Relaxed structures: P-3c1 Mg4Ta2O9(0001) on R-3c TeO3(10-11)

2 cells of Mg4Ta2O9(0001) on 2 of TeO3(10-11), with [11-20] along [1-210]; the film is strained by +2.8% and −4.9% in the plane and +1.0% along its normal. The learned potential PET-MAD placed the film on the substrate, for up to three pairs of terminations. DFT then relaxed up to 6 Å on each side of the interface, with the rest of the substrate held and the rest of the film rigid, and the same atoms of each slab alone.

The interface (24 Mg, 108 O, 12 Ta and 18 Te atoms), relaxed in r2SCAN+rVV10:
162
Lattice="4.883 0 0 0 9.1396 0 0 0 53.76" pbc="T T F"
O 0.32 8.348 6.869
O 1.044 1.885 6.952
O 4.719 7.188 7.227
Te 0.057 0.927 8.119
Te 2.387 5.603 8.15
O 3.227 0.047 8.514
O 0.836 4.578 8.463
O 4.15 2.493 9.015
O 1.747 7.114 9.069
O 3.327 4.989 9.666
O 0.884 0.401 9.764
Te 0.007 3.897 10.127
Te 2.482 8.538 10.19
O 1.593 2.907 10.527
O 4.045 7.499 10.533
O 3.231 0.86 11.146
O 0.738 5.399 11.083
O 4.038 3.315 11.726
O 1.602 7.869 11.746
Te 2.45 2.299 12.179
Te 0.011 6.849 12.169
O 0.878 1.294 12.566
O 3.315 5.853 12.569
O 1.755 3.758 13.179
O 4.196 8.328 13.179
O 3.319 1.656 13.745
O 0.877 6.226 13.745
Te 0 0.656 14.185
Te 2.442 5.226 14.185
O 4.005 4.227 14.625
O 1.564 8.796 14.625
O 0.686 2.125 15.191
O 3.128 6.695 15.191
O 4.005 0.024 15.756
O 1.564 4.593 15.756
Te 0 3.594 16.196
Te 2.442 8.164 16.196
O 3.319 2.594 16.636
O 0.877 7.164 16.636
O 1.755 0.492 17.202
O 4.196 5.062 17.202
O 0.877 2.961 17.767
O 3.319 7.53 17.767
Te 2.442 1.961 18.208
Te 0 6.531 18.208
O 4.005 0.961 18.648
O 1.564 5.531 18.648
O 3.128 3.429 19.213
O 0.686 7.999 19.213
O 1.56 1.33 19.774
O 4.004 5.894 19.775
Te 0 0.324 20.248
Te 2.428 4.904 20.248
O 0.859 3.904 20.672
O 3.325 8.464 20.688
O 4.168 1.808 21.206
O 1.765 6.381 21.233
O 3.315 4.279 21.829
O 0.905 8.858 21.813
Te 4.864 3.245 22.258
Te 2.471 7.84 22.3
O 1.572 2.242 22.609
O 4.07 6.845 22.689
O 3.227 0.175 23.32
O 0.726 4.675 23.295
O 4.051 2.543 23.835
O 1.646 7.16 23.831
Te 2.331 1.656 24.231
Te 4.813 6.108 24.29
O 3.363 5.114 24.885
O 1.125 0.494 24.958
O 2.044 2.996 25.436
Mg 3.063 4.402 26.689
Mg 0.734 0.022 26.815
O 3.8 9.058 27.49
O 1.353 4.562 27.591
O 3.878 6.034 27.625
O 1.402 7.488 27.584
O 3.867 2.892 27.654
O 1.48 1.499 27.775
Ta 0.654 3.064 28.426
Ta 3.095 7.561 28.364
Mg 3.105 1.397 28.91
Mg 0.631 5.987 28.878
O 4.854 4.287 29.946
O 2.352 6.234 29.94
O 4.567 7.519 29.912
O 2.418 8.838 29.917
O 4.797 1.653 29.968
O 2.131 2.952 29.959
Mg 3.074 4.534 30.786
Mg 0.643 9.093 30.78
Ta 0.685 2.906 31.448
Ta 3.121 7.479 31.429
O 1.371 1.346 32.267
O 3.883 3.064 32.277
O 1.564 4.386 32.264
O 3.813 5.916 32.267
O 1.442 7.634 32.277
O 4.006 8.955 32.264
Mg 3.122 1.421 33.242
Mg 0.68 5.99 33.242
Mg 3.086 4.438 33.676
Mg 0.644 9.008 33.676
O 2.325 2.797 34.642
O 4.837 4.513 34.649
O 4.767 7.367 34.642
O 2.395 9.082 34.649
O 4.645 1.475 34.655
O 2.204 6.045 34.655
Ta 0.645 2.953 35.477
Ta 3.086 7.522 35.477
Mg 3.126 1.357 36.131
Mg 0.684 5.927 36.131
O 1.372 1.636 36.991
O 4.074 2.931 36.983
O 1.37 4.228 36.976
O 3.813 6.206 36.991
O 1.633 7.5 36.983
O 3.811 8.798 36.976
Mg 3.124 4.505 37.835
Mg 0.683 9.075 37.835
Ta 0.645 2.909 38.488
Ta 3.086 7.479 38.488
O 4.836 1.347 39.312
O 2.324 3.064 39.326
O 4.644 4.385 39.313
O 2.394 5.916 39.312
O 4.766 7.634 39.326
O 2.202 8.955 39.313
Mg 3.086 1.422 40.29
Mg 0.645 5.992 40.29
Mg 3.121 4.44 40.723
Mg 0.679 9.01 40.723
O 1.563 1.476 41.702
O 3.883 2.797 41.688
O 1.371 4.514 41.697
O 4.005 6.046 41.702
O 1.442 7.367 41.688
O 3.812 9.084 41.697
Ta 0.68 2.951 42.531
Ta 3.122 7.521 42.531
Mg 3.086 1.341 43.149
Mg 0.645 5.91 43.149
O 4.836 1.592 44.038
O 2.146 2.908 44.027
O 4.832 4.223 44.022
O 2.394 6.162 44.038
O 4.587 7.478 44.027
O 2.39 8.793 44.022
Mg 3.101 4.47 44.995
Mg 0.659 9.039 44.995
Ta 0.686 2.88 45.517
Ta 3.127 7.449 45.517
O 1.348 1.351 46.387
O 3.91 3.025 46.364
O 1.558 4.312 46.357
O 3.789 5.921 46.387
O 1.469 7.595 46.364
O 4 8.882 46.357
Mg 3.176 1.352 46.801
Mg 0.734 5.921 46.801

The strained slab of P-3c1 Mg4Ta2O9(0001) alone (24 Mg, 54 O and 12 Ta atoms), relaxed in r2SCAN+rVV10:
90
Lattice="4.883 0 0 0 9.1396 0 0 0 33.6" pbc="T T F"
Mg 0.747 0.004 7.021
Mg 3.188 4.574 7.021
O 3.8 0 7.389
O 1.576 1.616 7.425
O 3.931 2.897 7.411
O 1.359 4.57 7.389
O 4.017 6.186 7.425
O 1.489 7.467 7.411
Ta 0.701 3.045 8.266
Ta 3.143 7.615 8.266
Mg 3.12 1.455 8.773
Mg 0.678 6.025 8.773
O 4.849 4.331 9.742
O 2.408 8.9 9.742
O 4.847 1.695 9.758
O 2.164 3.014 9.755
O 2.405 6.264 9.758
O 4.606 7.584 9.755
Mg 0.663 0.01 10.633
Mg 3.104 4.58 10.633
Ta 0.698 2.966 11.257
Ta 3.139 7.535 11.257
O 1.389 1.403 12.086
O 3.901 3.121 12.097
O 1.582 4.442 12.084
O 3.83 5.973 12.086
O 1.459 7.691 12.097
O 4.023 9.012 12.084
Mg 3.139 1.478 13.062
Mg 0.697 6.047 13.062
Mg 3.103 4.495 13.495
Mg 0.661 9.065 13.495
O 2.412 0 14.469
O 4.663 1.532 14.475
O 2.343 2.854 14.461
O 4.854 4.57 14.469
O 2.221 6.101 14.475
O 4.784 7.424 14.461
Ta 0.662 3.01 15.297
Ta 3.104 7.579 15.297
Mg 3.143 1.414 15.95
Mg 0.702 5.984 15.95
O 1.389 1.693 16.811
O 4.092 2.988 16.802
O 1.387 4.285 16.796
O 3.831 6.263 16.811
O 1.65 7.557 16.802
O 3.829 8.854 16.796
Mg 3.142 4.562 17.654
Mg 0.7 9.132 17.654
Ta 0.662 2.966 18.308
Ta 3.104 7.536 18.308
O 4.853 1.403 19.132
O 2.341 3.121 19.145
O 4.661 4.442 19.133
O 2.412 5.973 19.132
O 4.783 7.691 19.145
O 2.22 9.012 19.133
Mg 3.104 1.479 20.11
Mg 0.662 6.049 20.11
Mg 3.138 4.497 20.543
Mg 0.697 9.067 20.543
O 3.83 0.001 21.517
O 1.581 1.533 21.522
O 3.901 2.854 21.508
O 1.388 4.571 21.517
O 4.022 6.103 21.522
O 1.459 7.424 21.508
Ta 0.698 3.008 22.351
Ta 3.139 7.578 22.351
Mg 3.103 1.397 22.969
Mg 0.662 5.967 22.969
O 2.163 2.965 23.846
O 4.849 4.28 23.842
O 4.604 7.535 23.846
O 2.407 8.85 23.842
O 4.853 1.649 23.858
O 2.411 6.219 23.858
Mg 3.118 4.526 24.815
Mg 0.677 9.096 24.815
Ta 0.703 2.936 25.337
Ta 3.145 7.506 25.337
O 1.365 1.408 26.207
O 3.928 3.082 26.183
O 1.576 4.369 26.177
O 3.807 5.978 26.207
O 1.486 7.651 26.183
O 4.017 8.939 26.177
Mg 3.193 1.408 26.62
Mg 0.752 5.978 26.62
